Relaxed structures from a DFT study of a free-standing (110) film of 8 cation layers cut from polar orthorhombic (Pca21) HfO2; polar axis c, at -3% biaxial strain, bare

They can include metastable forms, forms that only their symmetry keeps from distorting, and reference structures, such as a clean host or a free molecule. Many lattices were held, and may come from another functional. Learned potentials proposed many of the starting structures, and made any amorphous part.

A bulk crystal (HfO2), relaxed in r2SCAN+rVV10 with the lattice of the film's plane held:
{"group": "P2_1", "cell": {"a": 4.998, "b": 4.887, "c": 5.195, "beta": 92.9}, "sites": [["Hf", "2a", 0.2641, 0.762, 0.967], ["Hf", "2a", 0.2729, 0.2592, 0.5314], ["O", "2a", 0.0819, 0.3765, 0.8755], ["O", "2a", 0.0826, 0.8831, 0.6203], ["O", "2a", 0.4537, 0.5082, 0.2399], ["O", "2a", 0.4571, 0.0131, 0.2582]]}

A film (16 Hf and 32 O atoms), relaxed in r2SCAN+rVV10:
48
Lattice="4.887 0 0 0 7.0246 0 0 0 27.3" pbc="T T F"
O 2.773 0.848 7.047
O 4.857 5.069 7.001
O 2.395 5.15 7.148
Hf 1.168 3.512 7.418
Hf 1.207 6.763 7.473
O 0.324 1.668 7.576
O 2.909 3.135 8.384
Hf 3.606 5.014 8.805
Hf 3.58 1.334 8.868
O 0.524 3.952 9.227
O 2.347 6.689 9.241
O 4.842 6.658 9.177
O 4.813 1.74 10.665
O 2.397 1.799 10.744
O 3.001 4.429 10.716
Hf 1.152 0.072 10.95
Hf 1.172 3.421 11.108
O 0.538 5.318 11.637
O 2.989 6.768 11.959
Hf 3.601 1.618 12.526
Hf 3.605 5.007 12.666
O 0.58 0.664 12.894
O 2.373 3.323 12.924
O 4.84 3.252 12.871
O 3.024 1.035 14.402
O 4.816 5.401 14.373
O 2.396 5.471 14.424
Hf 1.161 3.717 14.63
Hf 1.159 0.081 14.769
O 0.545 1.956 15.335
O 2.983 3.406 15.657
Hf 3.615 5.302 16.187
Hf 3.596 1.626 16.346
O 0.558 4.295 16.58
O 4.84 6.925 16.55
O 2.37 6.984 16.633
O 4.79 2.036 18.054
O 2.399 2.066 18.119
O 2.968 4.771 18.068
Hf 1.136 0.366 18.428
Hf 1.164 3.711 18.49
O 0.466 5.59 18.91
O 2.772 0.031 19.715
Hf 3.651 1.962 19.823
Hf 3.612 5.211 19.877
O 4.84 3.574 20.145
O 0.332 0.854 20.249
O 2.416 3.656 20.299

A film (16 Hf and 32 O atoms), relaxed in r2SCAN+rVV10:
48
Lattice="4.887 0 0 0 7.0246 0 0 0 27.8" pbc="T T F"
O 1.917 1.487 6.981
O 4.735 5.011 7.462
O 2.204 5.179 7.632
Hf 1.073 3.265 7.747
Hf 1.075 6.897 7.813
O 4.627 1.628 7.911
O 2.5 3.126 9.112
Hf 3.529 5.06 9.134
O 2.365 0.009 9.469
Hf 3.711 1.579 9.637
O 4.844 6.643 9.623
O 0.088 3.593 9.661
O 2.793 4.711 11.127
O 0.054 1.613 11.243
O 2.488 1.848 11.413
Hf 1.291 6.999 11.4
Hf 1.204 3.456 11.454
O 0.437 5.304 12
O 3.006 6.785 12.521
Hf 3.683 1.608 13.118
Hf 3.637 5.011 13.159
O 0.024 3.261 13.268
O 0.604 0.554 13.402
O 2.43 3.374 13.408
O 3.01 1.043 14.938
O 4.845 5.348 14.867
O 2.434 5.469 14.95
Hf 1.209 3.694 15.101
Hf 1.179 0.054 15.276
O 0.518 1.947 15.776
O 2.983 3.385 16.184
Hf 3.646 5.276 16.701
Hf 3.621 1.611 16.872
O 4.868 6.91 17.043
O 0.576 4.262 17.082
O 2.4 6.971 17.163
O 4.825 2.009 18.569
O 2.431 2.053 18.644
O 2.99 4.756 18.583
Hf 1.17 0.345 18.948
Hf 1.191 3.696 18.991
O 0.483 5.573 19.407
O 2.795 0.013 20.238
Hf 3.681 1.945 20.343
Hf 3.639 5.193 20.392
O 4.871 3.557 20.65
O 0.353 0.828 20.769
O 2.445 3.642 20.819

A film (16 Hf and 32 O atoms), relaxed in r2SCAN+rVV10:
48
Lattice="4.887 0 0 0 7.0246 0 0 0 29.7" pbc="T T F"
O 1.936 1.268 6.996
Hf 1.374 3.055 7.842
O 0.06 4.65 7.921
O 2.422 5.189 7.883
Hf 1.224 6.799 8.142
O 0.073 1.658 8.497
O 2.629 2.957 9.297
Hf 3.631 4.907 9.486
O 2.444 0.118 9.741
O 0.011 6.53 9.93
Hf 3.909 1.561 10.187
O 4.796 3.47 10.503
O 2.345 4.885 11.14
Hf 1.468 6.739 11.62
O 2.53 1.879 11.84
O 0.111 1.29 11.938
Hf 1.173 3.468 12.072
O 0.285 5.356 12.532
O 2.728 6.698 13.181
Hf 3.609 1.602 13.618
O 2.544 3.748 13.798
O 0.093 3.164 13.886
Hf 3.919 5.289 14.108
O 4.785 0.18 14.531
O 2.341 1.536 15.166
Hf 1.476 3.452 15.591
O 2.537 5.576 15.813
O 0.103 4.995 15.899
Hf 1.165 0.114 16.08
O 0.286 2.043 16.517
O 2.73 3.384 17.165
Hf 3.618 5.272 17.625
O 2.555 0.428 17.758
O 0.087 6.862 17.86
Hf 3.913 2.001 18.079
O 4.79 3.855 18.558
O 2.352 5.27 19.192
Hf 1.468 0.154 19.511
O 2.455 2.209 19.768
O 0.003 1.599 19.958
Hf 1.189 3.833 20.212
O 0.187 5.783 20.401
O 2.518 0.057 21.201
Hf 3.669 1.944 21.556
O 4.872 3.55 21.818
O 2.51 4.091 21.772
Hf 3.822 5.688 21.858
O 4.38 0.451 22.704
